Relaxed structures from a DFT study of Al(acac)(CH3) adsorbed on Rh(211)

They can include metastable forms and reference structures, such as a clean host or a free molecule. Learned potentials proposed many of the starting structures, and made any amorphous part.

A slab (AlC6H10O2Rh72), relaxed in rev-vdW-DF2 with the first 36 atoms held:
91
Lattice="10.4379 0 0 -2.0876 10.227 0 0 0 25" pbc="T T F"
Rh 9.394 0.852 6
Rh 7.307 2.557 6
Rh 5.219 4.261 6
Rh 3.131 5.966 6
Rh 1.044 7.67 6
Rh -1.044 9.375 6
Rh 3.479 0 6.778
Rh 1.392 1.704 6.778
Rh -0.696 3.409 6.778
Rh 7.654 5.114 6.778
Rh 5.567 6.818 6.778
Rh 3.479 8.523 6.778
Rh 5.915 0.852 7.556
Rh 3.827 2.557 7.556
Rh 1.74 4.261 7.556
Rh -0.348 5.966 7.556
Rh 8.002 7.67 7.556
Rh 5.915 9.375 7.556
Rh 0 0 8.334
Rh 8.35 1.704 8.334
Rh 6.263 3.409 8.334
Rh 4.175 5.114 8.334
Rh 2.088 6.818 8.334
Rh 0 8.523 8.334
Rh 2.436 0.852 9.112
Rh 0.348 2.557 9.112
Rh 8.698 4.261 9.112
Rh 6.611 5.966 9.112
Rh 4.523 7.67 9.112
Rh 2.436 9.375 9.112
Rh 6.959 0 9.89
Rh 4.871 1.704 9.89
Rh 2.783 3.409 9.89
Rh 0.696 5.114 9.89
Rh -1.392 6.818 9.89
Rh 6.959 8.523 9.89
Rh 7.304 2.553 10.643
Rh 9.384 0.837 10.652
Rh 5.207 4.248 10.651
Rh 3.123 5.95 10.65
Rh 1.036 7.661 10.656
Rh -1.056 9.362 10.652
Rh 1.379 1.682 11.396
Rh 9.725 3.387 11.396
Rh 7.637 5.092 11.396
Rh 5.548 6.801 11.396
Rh 3.447 8.51 11.429
Rh 1.387 10.192 11.431
Rh 5.919 0.858 12.165
Rh 3.821 2.557 12.176
Rh 1.715 4.286 12.21
Rh -0.344 5.971 12.175
Rh 8.032 7.652 12.211
Rh 5.916 9.369 12.178
Rh 8.348 1.701 13.034
Rh 6.262 3.406 13.033
Rh 4.171 5.116 13.033
Rh 2.085 6.807 13.037
Rh -0.006 8.518 13.036
Rh -2.083 10.221 13.034
Rh 2.419 0.853 13.696
Rh 0.334 2.516 13.686
Rh 8.668 4.222 13.686
Rh 6.577 5.944 13.687
Rh 4.529 7.652 13.696
Rh 2.459 9.401 13.924
Rh 4.85 1.736 14.409
Rh 2.756 3.359 14.41
Rh 6.918 8.484 14.411
Rh 4.902 10.215 14.413
Rh 0.635 5.008 14.492
Rh 8.959 6.738 14.493
Al 1.271 7.863 15.327
C 2.634 9.552 16.092
H 3.724 9.53 16.306
H 4.305 0.306 16.381
C -0.451 5.818 16.437
O 1.873 6.534 16.429
O -0.154 8.228 16.406
C 0.988 5.532 16.532
C -0.985 7.184 16.526
H 9.322 5.024 16.785
H 2.239 8.857 16.87
H 2.442 4.019 16.987
H 7.717 8.354 17
H 0.746 3.521 17.309
H 7.527 6.599 17.335
C 1.455 4.358 17.352
C 8.227 7.443 17.363
H 1.582 4.673 18.403
H 8.532 7.629 18.409

A slab (AlC6H10O2Rh72), relaxed in rev-vdW-DF2 with the first 36 atoms held:
91
Lattice="10.4379 0 0 -2.0876 10.227 0 0 0 25" pbc="T T F"
Rh 9.394 0.852 6
Rh 7.307 2.557 6
Rh 5.219 4.261 6
Rh 3.131 5.966 6
Rh 1.044 7.67 6
Rh -1.044 9.375 6
Rh 3.479 0 6.778
Rh 1.392 1.704 6.778
Rh -0.696 3.409 6.778
Rh 7.654 5.114 6.778
Rh 5.567 6.818 6.778
Rh 3.479 8.523 6.778
Rh 5.915 0.852 7.556
Rh 3.827 2.557 7.556
Rh 1.74 4.261 7.556
Rh -0.348 5.966 7.556
Rh 8.002 7.67 7.556
Rh 5.915 9.375 7.556
Rh 0 0 8.334
Rh 8.35 1.704 8.334
Rh 6.263 3.409 8.334
Rh 4.175 5.114 8.334
Rh 2.088 6.818 8.334
Rh 0 8.523 8.334
Rh 2.436 0.852 9.112
Rh 0.348 2.557 9.112
Rh 8.698 4.261 9.112
Rh 6.611 5.966 9.112
Rh 4.523 7.67 9.112
Rh 2.436 9.375 9.112
Rh 6.959 0 9.89
Rh 4.871 1.704 9.89
Rh 2.783 3.409 9.89
Rh 0.696 5.114 9.89
Rh -1.392 6.818 9.89
Rh 6.959 8.523 9.89
Rh 7.298 2.541 10.645
Rh 3.117 5.957 10.645
Rh -1.049 9.369 10.647
Rh 9.386 0.838 10.651
Rh 5.21 4.252 10.653
Rh 1.031 7.658 10.651
Rh 1.378 1.685 11.404
Rh 9.723 3.39 11.396
Rh 7.626 5.104 11.425
Rh 5.562 6.784 11.438
Rh 3.467 8.504 11.401
Rh 1.371 10.208 11.401
Rh 5.897 0.867 12.187
Rh 3.827 2.547 12.193
Rh 1.757 4.248 12.203
Rh -0.338 5.959 12.184
Rh 7.999 7.665 12.175
Rh 5.912 9.372 12.17
Rh 8.348 1.706 13.035
Rh 6.272 3.406 13.006
Rh 4.158 5.11 13.024
Rh 2.098 6.823 13.016
Rh 0.004 8.521 13.039
Rh 8.349 10.221 13.036
Rh 2.423 0.818 13.699
Rh 0.311 2.535 13.685
Rh 8.701 4.252 13.689
Rh 4.512 7.676 13.706
Rh 2.434 9.376 13.693
Rh 6.616 5.945 13.961
Rh 0.661 5.103 14.419
Rh -1.384 6.811 14.412
Rh 6.926 8.533 14.41
Rh 4.849 10.183 14.403
Rh 4.885 1.685 14.514
Rh 2.692 3.372 14.498
Al 5.178 4.467 15.291
C 6.781 5.828 16.131
O 5.504 2.866 16.253
H 7.858 6.051 16.275
H 1.292 5.615 16.415
C 3.094 2.736 16.545
O 3.945 5.014 16.511
C 4.413 2.104 16.556
C 2.905 4.167 16.55
H 6.187 6.615 16.618
H 6.677 4.899 16.739
H 2.268 2.111 16.894
C 1.629 4.765 17.07
H 5.628 0.461 17.229
H 0.825 4.024 17.166
H 3.867 0.192 17.371
C 4.668 0.937 17.469
H 1.814 5.238 18.051
H 4.697 1.284 18.518

A slab (AlC6H10O2Rh72), relaxed in rev-vdW-DF2 with the first 36 atoms held:
91
Lattice="10.4379 0 0 -2.0876 10.227 0 0 0 25" pbc="T T F"
Rh 9.394 0.852 6
Rh 7.307 2.557 6
Rh 5.219 4.261 6
Rh 3.131 5.966 6
Rh 1.044 7.67 6
Rh -1.044 9.375 6
Rh 3.479 0 6.778
Rh 1.392 1.704 6.778
Rh -0.696 3.409 6.778
Rh 7.654 5.114 6.778
Rh 5.567 6.818 6.778
Rh 3.479 8.523 6.778
Rh 5.915 0.852 7.556
Rh 3.827 2.557 7.556
Rh 1.74 4.261 7.556
Rh -0.348 5.966 7.556
Rh 8.002 7.67 7.556
Rh 5.915 9.375 7.556
Rh 0 0 8.334
Rh 8.35 1.704 8.334
Rh 6.263 3.409 8.334
Rh 4.175 5.114 8.334
Rh 2.088 6.818 8.334
Rh 0 8.523 8.334
Rh 2.436 0.852 9.112
Rh 0.348 2.557 9.112
Rh 8.698 4.261 9.112
Rh 6.611 5.966 9.112
Rh 4.523 7.67 9.112
Rh 2.436 9.375 9.112
Rh 6.959 0 9.89
Rh 4.871 1.704 9.89
Rh 2.783 3.409 9.89
Rh 0.696 5.114 9.89
Rh -1.392 6.818 9.89
Rh 6.959 8.523 9.89
Rh 7.3 2.535 10.647
Rh 5.214 4.244 10.636
Rh 3.118 5.965 10.644
Rh 9.389 0.839 10.65
Rh 1.039 7.66 10.655
Rh -1.052 9.363 10.655
Rh 1.373 1.682 11.398
Rh 9.727 3.384 11.395
Rh 7.633 5.09 11.392
Rh 5.537 6.801 11.435
Rh 3.476 8.492 11.443
Rh 1.378 10.206 11.407
Rh 5.908 0.865 12.19
Rh 3.811 2.559 12.201
Rh 1.735 4.259 12.17
Rh -0.343 5.963 12.171
Rh 7.998 7.677 12.167
Rh 5.902 9.358 12.193
Rh 0.001 -0.001 13.047
Rh 8.356 1.7 13.037
Rh 6.279 3.404 12.995
Rh 4.165 5.09 12.979
Rh 2.076 6.818 13.03
Rh 0.002 8.522 13.041
Rh 2.425 0.842 13.696
Rh 0.338 2.544 13.696
Rh 8.693 4.25 13.687
Rh 6.644 5.955 13.715
Rh 2.433 9.395 13.703
Rh 4.49 7.637 13.956
Rh 0.636 5.089 14.404
Rh 9.027 6.779 14.41
Rh 6.97 8.5 14.42
Rh 4.862 10.22 14.416
Rh 4.891 1.717 14.488
Rh 2.768 3.369 14.492
Al 4.465 5.537 15.36
H 7.932 3.135 16.087
C 4.031 7.452 16.169
O 3.191 4.585 16.342
O 5.837 4.748 16.288
H 4.277 8.52 16.274
H 2.963 7.319 16.397
C 4.701 2.655 16.515
C 3.346 3.234 16.517
C 5.872 3.466 16.526
C 7.211 2.923 16.9
H 4.794 1.687 17.024
H 4.641 6.986 16.977
H 7.19 1.84 17.08
H 1.3 2.973 17.128
H 2.305 1.501 17.255
C 2.298 2.592 17.386
H 7.574 3.451 17.797
H 2.501 2.823 18.447

A slab (AlC6H10O2Rh72), relaxed in rev-vdW-DF2 with the first 36 atoms held:
91
Lattice="10.4379 0 0 -2.0876 10.227 0 0 0 25" pbc="T T F"
Rh 9.394 0.852 6
Rh 7.307 2.557 6
Rh 5.219 4.261 6
Rh 3.131 5.966 6
Rh 1.044 7.67 6
Rh -1.044 9.375 6
Rh 3.479 0 6.778
Rh 1.392 1.704 6.778
Rh -0.696 3.409 6.778
Rh 7.654 5.114 6.778
Rh 5.567 6.818 6.778
Rh 3.479 8.523 6.778
Rh 5.915 0.852 7.556
Rh 3.827 2.557 7.556
Rh 1.74 4.261 7.556
Rh -0.348 5.966 7.556
Rh 8.002 7.67 7.556
Rh 5.915 9.375 7.556
Rh 0 0 8.334
Rh 8.35 1.704 8.334
Rh 6.263 3.409 8.334
Rh 4.175 5.114 8.334
Rh 2.088 6.818 8.334
Rh 0 8.523 8.334
Rh 2.436 0.852 9.112
Rh 0.348 2.557 9.112
Rh 8.698 4.261 9.112
Rh 6.611 5.966 9.112
Rh 4.523 7.67 9.112
Rh 2.436 9.375 9.112
Rh 6.959 0 9.89
Rh 4.871 1.704 9.89
Rh 2.783 3.409 9.89
Rh 0.696 5.114 9.89
Rh -1.392 6.818 9.89
Rh 6.959 8.523 9.89
Rh 7.299 2.551 10.649
Rh 5.211 4.248 10.649
Rh 3.129 5.953 10.64
Rh 9.38 0.839 10.653
Rh 1.029 7.663 10.654
Rh -1.057 9.36 10.65
Rh 1.373 1.678 11.396
Rh 9.722 3.388 11.399
Rh 7.639 5.092 11.396
Rh 5.547 6.804 11.4
Rh 3.444 8.51 11.437
Rh 1.382 10.194 11.428
Rh 5.908 0.846 12.177
Rh 3.817 2.568 12.178
Rh 1.736 4.263 12.167
Rh -0.339 5.94 12.203
Rh 8.026 7.653 12.202
Rh 5.908 9.374 12.174
Rh 10.432 0.003 13.034
Rh 8.34 1.706 13.039
Rh 6.251 3.411 13.041
Rh 4.178 5.126 13.024
Rh 2.082 6.792 13.005
Rh -0.007 8.527 13.043
Rh 2.41 0.863 13.687
Rh 0.332 2.526 13.69
Rh 8.647 4.241 13.688
Rh 6.609 5.965 13.696
Rh 4.524 7.664 13.713
Rh 2.398 9.403 13.937
Rh 4.853 1.728 14.411
Rh 2.76 3.384 14.408
Rh 6.918 8.495 14.414
Rh 4.877 10.205 14.416
Rh 0.619 5.022 14.502
Rh 9.016 6.851 14.456
Al 1.532 7.564 15.295
C 2.093 9.548 16.115
H 3.913 0.392 16.188
O 0.106 6.981 16.346
O 2.82 6.761 16.369
C 0.125 5.604 16.474
C 1.391 4.879 16.585
H 4.729 4.986 16.581
C 2.666 5.517 16.678
H 1.27 9.089 16.716
H 3.033 9.363 16.652
H 8.431 5.477 16.775
H 1.326 3.866 16.991
H 9.31 3.954 17.083
C 3.865 4.823 17.244
C 9.357 5.046 17.186
H 3.699 3.747 17.381
H 4.107 5.282 18.218
H -1.024 5.305 18.259

A slab (AlC6H10O2Rh72), relaxed in rev-vdW-DF2 with the first 36 atoms held:
91
Lattice="10.4379 0 0 -2.0876 10.227 0 0 0 25" pbc="T T F"
Rh 9.394 0.852 6
Rh 7.307 2.557 6
Rh 5.219 4.261 6
Rh 3.131 5.966 6
Rh 1.044 7.67 6
Rh -1.044 9.375 6
Rh 3.479 0 6.778
Rh 1.392 1.704 6.778
Rh -0.696 3.409 6.778
Rh 7.654 5.114 6.778
Rh 5.567 6.818 6.778
Rh 3.479 8.523 6.778
Rh 5.915 0.852 7.556
Rh 3.827 2.557 7.556
Rh 1.74 4.261 7.556
Rh -0.348 5.966 7.556
Rh 8.002 7.67 7.556
Rh 5.915 9.375 7.556
Rh 0 0 8.334
Rh 8.35 1.704 8.334
Rh 6.263 3.409 8.334
Rh 4.175 5.114 8.334
Rh 2.088 6.818 8.334
Rh 0 8.523 8.334
Rh 2.436 0.852 9.112
Rh 0.348 2.557 9.112
Rh 8.698 4.261 9.112
Rh 6.611 5.966 9.112
Rh 4.523 7.67 9.112
Rh 2.436 9.375 9.112
Rh 6.959 0 9.89
Rh 4.871 1.704 9.89
Rh 2.783 3.409 9.89
Rh 0.696 5.114 9.89
Rh -1.392 6.818 9.89
Rh 6.959 8.523 9.89
Rh 5.212 4.251 10.649
Rh 3.123 5.948 10.647
Rh 1.041 7.659 10.635
Rh -1.061 9.373 10.648
Rh 9.387 0.838 10.659
Rh 7.296 2.545 10.656
Rh 1.387 1.674 11.444
Rh 9.727 3.383 11.404
Rh 7.635 5.092 11.397
Rh 5.551 6.794 11.393
Rh 3.459 8.506 11.389
Rh 1.358 10.213 11.432
Rh 5.905 0.856 12.169
Rh 3.812 2.547 12.187
Rh 1.72 4.278 12.203
Rh -0.34 5.965 12.166
Rh 8.008 7.653 12.203
Rh 5.921 9.369 12.181
Rh 10.424 0.001 13.035
Rh 8.349 1.712 13.044
Rh 6.256 3.408 13.041
Rh 4.166 5.11 13.037
Rh 2.099 6.825 12.998
Rh -0.016 8.497 12.985
Rh 0.337 2.567 13.705
Rh 8.686 4.247 13.693
Rh 6.564 5.945 13.69
Rh 4.511 7.666 13.686
Rh 2.451 9.365 13.708
Rh 2.401 0.833 13.971
Rh 4.882 1.683 14.416
Rh 2.766 3.409 14.415
Rh 6.894 8.502 14.422
Rh 4.841 10.196 14.412
Rh 0.707 5.169 14.469
Rh 8.953 6.752 14.471
Al 0.067 9.023 15.377
C 2.154 0.847 16.163
O 1.362 7.975 16.155
H 2.672 1.802 16.352
C -0.251 6.224 16.406
C 1.108 6.709 16.401
H 1.099 0.947 16.452
H 3.152 6.067 16.465
C -1.412 7.136 16.53
O -1.225 8.478 16.549
H -0.413 5.224 16.824
H 2.655 0.178 16.904
C 2.23 5.953 17.055
H 6.95 7.246 17.064
H 1.999 4.886 17.175
H 7.643 5.6 17.173
C 7.845 6.667 17.339
H 2.412 6.394 18.052
H 8.045 6.836 18.412
